Relaxed structures: Fm-3m SrF2(111) on I41/amd YVO4(100)

6 cells of SrF2(111) on 2 of YVO4(100), with [1-21] along [010]; the film is strained by +2.6% and +0.5% in the plane and −1.3% along its normal. The learned potential PET-MAD placed the film on the substrate, for up to three pairs of terminations. DFT then relaxed up to 6 Å on each side of the interface, with the rest of the substrate held and the rest of the film rigid, and the same atoms of each slab alone.

The interface (72 F, 96 O, 36 Sr, 24 V and 24 Y atoms), relaxed in r2SCAN+rVV10:
252
Lattice="0 7.1039 0 -12.5675 0 0 0 0 53.76" pbc="T T F"
O -6.686 0.001 7.106
O -0.403 0.001 7.106
O -7.448 3.547 7.105
O -1.164 3.547 7.105
O -8.986 1.297 8.24
O -2.703 1.297 8.24
O -11.431 2.249 8.239
O -5.147 2.249 8.239
O -11.432 4.851 8.234
O -5.148 4.851 8.234
O -8.983 5.801 8.238
O -2.7 5.801 8.238
V -6.292 3.55 8.291
V -0.008 3.55 8.291
V -7.842 7.101 8.294
V -1.558 7.101 8.294
Y -9.385 3.549 8.431
Y -3.102 3.549 8.431
Y -11.033 7.101 8.43
Y -4.75 7.101 8.43
O -7.35 3.552 9.669
O -1.067 3.552 9.669
O -6.783 7.098 9.671
O -0.499 7.098 9.671
O -9.89 3.553 10.607
O -3.606 3.553 10.607
O -10.529 7.1 10.608
O -4.245 7.1 10.608
V -9.428 0 11.919
V -3.144 0 11.919
O -8.339 1.308 11.922
O -2.055 1.308 11.922
O -12.079 2.243 11.922
O -5.795 2.243 11.922
V -10.992 3.552 11.918
Y -7.84 3.552 11.893
V -4.708 3.552 11.918
Y -1.556 3.552 11.893
O -12.083 4.859 11.924
O -5.799 4.859 11.924
O -8.339 5.795 11.927
O -2.055 5.795 11.927
Y -6.295 7.103 11.896
Y -0.011 7.103 11.896
O -10.52 0 13.224
O -4.236 0 13.224
O -9.902 3.552 13.224
O -3.618 3.552 13.224
O -6.76 0 14.149
O -0.477 0 14.149
O -7.378 3.552 14.149
O -1.094 3.552 14.149
Y -10.996 0 15.462
V -7.855 0 15.462
Y -4.713 0 15.462
V -1.571 0 15.462
O -8.949 1.313 15.462
O -2.665 1.313 15.462
O -11.473 2.239 15.462
O -5.189 2.239 15.462
Y -9.426 3.552 15.462
V -6.284 3.552 15.462
Y -3.142 3.552 15.462
V 0 3.552 15.462
O -11.473 4.865 15.462
O -5.189 4.865 15.462
O -8.949 5.79 15.462
O -2.665 5.79 15.462
O -6.76 0 16.776
O -0.477 0 16.776
O -7.378 3.552 16.776
O -1.094 3.552 16.776
O -10.52 0 17.701
O -4.236 0 17.701
O -9.902 3.552 17.701
O -3.618 3.552 17.701
V -9.426 0 19.014
Y -6.284 0 19.014
V -3.142 0 19.014
Y 0 0 19.014
O -8.331 1.313 19.014
O -2.048 1.313 19.014
O -12.091 2.239 19.014
O -5.807 2.239 19.014
V -10.996 3.552 19.014
Y -7.855 3.552 19.014
V -4.713 3.552 19.014
Y -1.571 3.552 19.014
O -12.091 4.865 19.014
O -5.807 4.865 19.014
O -8.331 5.79 19.014
O -2.048 5.79 19.014
O -10.52 0 20.328
O -4.236 0 20.328
O -9.902 3.552 20.328
O -3.618 3.552 20.328
O -6.76 0 21.253
O -0.477 0 21.253
O -7.378 3.552 21.253
O -1.094 3.552 21.253
O -5.192 2.232 22.544
O -8.948 5.785 22.543
Y -10.99 0.003 22.574
V -1.571 0.006 22.555
O -8.948 1.304 22.573
O -2.658 1.316 22.556
O -11.474 2.248 22.573
Y -9.422 3.547 22.565
V -6.28 3.542 22.562
Y -3.15 3.555 22.576
V -0.002 3.558 22.556
O -11.481 4.868 22.556
O -5.19 4.856 22.572
O -2.665 5.799 22.572
V -7.859 7.094 22.563
Y -4.718 7.098 22.565
O -0.457 0.027 23.849
O -7.341 3.515 23.894
O -1.115 3.58 23.851
O -6.8 7.065 23.896
O -4.294 0.071 24.796
O -3.675 3.497 24.834
O -9.85 3.628 24.796
O -10.466 7.051 24.831
O -12.098 2.27 25.916
O -2.043 5.821 25.91
V -3.128 0.026 26.058
Y -0.027 0.061 26.064
O -2.076 1.387 26.124
Y -7.892 3.509 26.133
V -11.013 3.58 26.061
Y -1.546 3.613 26.069
O -12.068 4.938 26.138
Y -6.249 7.059 26.14
O -8.312 1.265 26.171
V -4.691 3.53 26.2
O -5.824 4.816 26.175
V -9.448 7.086 26.196
O -5.768 2.197 26.391
O -8.374 5.751 26.386
O -10.021 3.441 27.399
O -4.12 6.998 27.398
O -10.562 0.093 27.476
O -3.575 3.644 27.478
F -0.678 3.497 28.114
F -0.903 7.066 28.096
F -7.561 3.442 28.294
F -6.584 6.963 28.31
Sr -10.243 1.835 29.48
Sr -5.944 2.031 29.505
Sr -2.029 2.027 29.492
Sr -4.015 5.394 29.478
Sr -12.206 5.562 29.503
Sr -8.287 5.591 29.493
F -3.95 0.581 30.145
F -10.275 4.129 30.139
F -8.049 1.04 30.174
F -12.46 1.154 30.217
F -6.194 4.599 30.202
F -1.788 4.703 30.201
F -3.982 3.151 30.289
F -10.26 6.698 30.298
F -10.246 2.048 31.938
F -6.093 2.003 31.908
F -1.878 2.021 31.906
F -12.368 5.567 31.91
F -8.153 5.56 31.904
F -3.997 5.601 31.939
Sr -8.197 0.84 32.695
Sr -12.327 0.854 32.692
Sr -3.977 0.869 32.692
Sr -10.263 4.422 32.691
Sr -6.048 4.394 32.699
Sr -1.92 4.405 32.69
F -12.359 3.227 33.498
F -8.17 3.227 33.498
F -3.98 3.227 33.498
F -10.264 6.779 33.498
F -6.075 6.779 33.498
F -1.886 6.779 33.498
F -12.359 0.845 35.175
F -8.17 0.845 35.175
F -3.981 0.845 35.175
F -10.264 4.397 35.175
F -6.075 4.397 35.175
F -1.886 4.397 35.175
Sr -12.359 3.22 35.981
Sr -8.17 3.22 35.981
Sr -3.98 3.22 35.981
Sr -10.264 6.772 35.981
Sr -6.075 6.772 35.981
Sr -1.886 6.772 35.981
F -10.264 2.043 36.788
F -6.075 2.043 36.788
F -1.886 2.043 36.788
F -12.359 5.595 36.788
F -8.17 5.595 36.788
F -3.98 5.595 36.788
F -12.359 3.213 38.466
F -8.17 3.213 38.466
F -3.981 3.213 38.466
F -10.264 6.765 38.466
F -6.075 6.765 38.466
F -1.886 6.765 38.466
Sr -10.264 2.036 39.272
Sr -6.075 2.036 39.272
Sr -1.886 2.036 39.272
Sr -12.359 5.588 39.272
Sr -8.17 5.588 39.272
Sr -3.98 5.588 39.272
F -12.359 0.859 40.079
F -8.17 0.859 40.079
F -3.98 0.859 40.079
F -10.264 4.411 40.079
F -6.075 4.411 40.079
F -1.886 4.411 40.079
F -10.264 2.029 41.756
F -6.075 2.029 41.756
F -1.886 2.029 41.756
F -12.359 5.581 41.756
F -8.17 5.581 41.756
F -3.981 5.581 41.756
Sr -12.363 0.852 42.566
Sr -8.174 0.852 42.566
Sr -3.985 0.852 42.566
Sr -10.269 4.404 42.566
Sr -6.079 4.404 42.566
Sr -1.89 4.404 42.566
F -12.358 3.228 43.38
F -8.169 3.228 43.38
F -3.98 3.228 43.38
F -10.263 6.78 43.38
F -6.074 6.78 43.38
F -1.885 6.78 43.38
F -12.356 0.835 45.029
F -8.167 0.835 45.029
F -3.978 0.835 45.029
F -10.261 4.387 45.029
F -6.072 4.387 45.029
F -1.883 4.387 45.029
Sr -12.358 3.208 45.839
Sr -8.169 3.208 45.839
Sr -3.98 3.208 45.839
Sr -10.264 6.76 45.839
Sr -6.075 6.76 45.839
Sr -1.885 6.76 45.839
F -10.261 2.028 46.62
F -6.072 2.028 46.62
F -1.882 2.028 46.62
F -12.355 5.58 46.62
F -8.166 5.58 46.62
F -3.977 5.58 46.62

The strained slab of Fm-3m SrF2(111) alone (72 F and 36 Sr atoms), relaxed in r2SCAN+rVV10:
108
Lattice="0 7.1039 0 -12.5675 0 0 0 0 32" pbc="T T F"
F -12.36 3.224 7.004
F -8.171 3.224 7.004
F -3.981 3.224 7.004
F -10.265 6.776 7.004
F -6.076 6.776 7.004
F -1.887 6.776 7.004
Sr -10.267 2.042 7.786
Sr -6.077 2.042 7.786
Sr -1.888 2.042 7.786
Sr -12.361 5.594 7.786
Sr -8.172 5.594 7.786
Sr -3.983 5.594 7.786
F -12.361 0.865 8.599
F -8.172 0.865 8.599
F -3.983 0.865 8.599
F -10.266 4.417 8.599
F -6.077 4.417 8.599
F -1.888 4.417 8.599
F -10.267 2.026 10.245
F -6.078 2.026 10.245
F -1.889 2.026 10.245
F -12.362 5.578 10.245
F -8.172 5.578 10.245
F -3.983 5.578 10.245
Sr -12.363 0.85 11.063
Sr -8.174 0.85 11.063
Sr -3.985 0.85 11.063
Sr -10.268 4.402 11.063
Sr -6.079 4.402 11.063
Sr -1.89 4.402 11.063
F -12.362 3.226 11.874
F -8.173 3.226 11.874
F -3.984 3.226 11.874
F -10.268 6.778 11.874
F -6.078 6.778 11.874
F -1.889 6.778 11.874
F -12.362 0.844 13.551
F -8.173 0.844 13.551
F -3.984 0.844 13.551
F -10.268 4.396 13.551
F -6.079 4.396 13.551
F -1.889 4.396 13.551
Sr -12.362 3.219 14.358
Sr -8.173 3.219 14.358
Sr -3.984 3.219 14.358
Sr -10.268 6.771 14.358
Sr -6.078 6.771 14.358
Sr -1.889 6.771 14.358
F -10.268 2.042 15.165
F -6.078 2.042 15.165
F -1.889 2.042 15.165
F -12.362 5.594 15.165
F -8.173 5.594 15.165
F -3.984 5.594 15.165
F -12.362 3.212 16.842
F -8.173 3.212 16.842
F -3.984 3.212 16.842
F -10.268 6.764 16.842
F -6.079 6.764 16.842
F -1.889 6.764 16.842
Sr -10.268 2.035 17.648
Sr -6.078 2.035 17.648
Sr -1.889 2.035 17.648
Sr -12.362 5.587 17.648
Sr -8.173 5.587 17.648
Sr -3.984 5.587 17.648
F -12.362 0.858 18.455
F -8.173 0.858 18.455
F -3.984 0.858 18.455
F -10.268 4.41 18.455
F -6.078 4.41 18.455
F -1.889 4.41 18.455
F -10.268 2.028 20.133
F -6.079 2.028 20.133
F -1.889 2.028 20.133
F -12.362 5.58 20.133
F -8.173 5.58 20.133
F -3.984 5.58 20.133
Sr -12.366 0.851 20.942
Sr -8.177 0.851 20.942
Sr -3.988 0.851 20.942
Sr -10.272 4.403 20.942
Sr -6.083 4.403 20.942
Sr -1.894 4.403 20.942
F -12.361 3.227 21.756
F -8.172 3.227 21.756
F -3.983 3.227 21.756
F -10.267 6.779 21.756
F -6.077 6.779 21.756
F -1.888 6.779 21.756
F -12.359 0.834 23.405
F -8.17 0.834 23.405
F -3.981 0.834 23.405
F -10.265 4.386 23.405
F -6.076 4.386 23.405
F -1.887 4.386 23.405
Sr -12.362 3.208 24.215
Sr -8.172 3.208 24.215
Sr -3.983 3.208 24.215
Sr -10.267 6.76 24.215
Sr -6.078 6.76 24.215
Sr -1.889 6.76 24.215
F -10.264 2.027 24.996
F -6.075 2.027 24.996
F -1.886 2.027 24.996
F -12.359 5.579 24.996
F -8.169 5.579 24.996
F -3.98 5.579 24.996
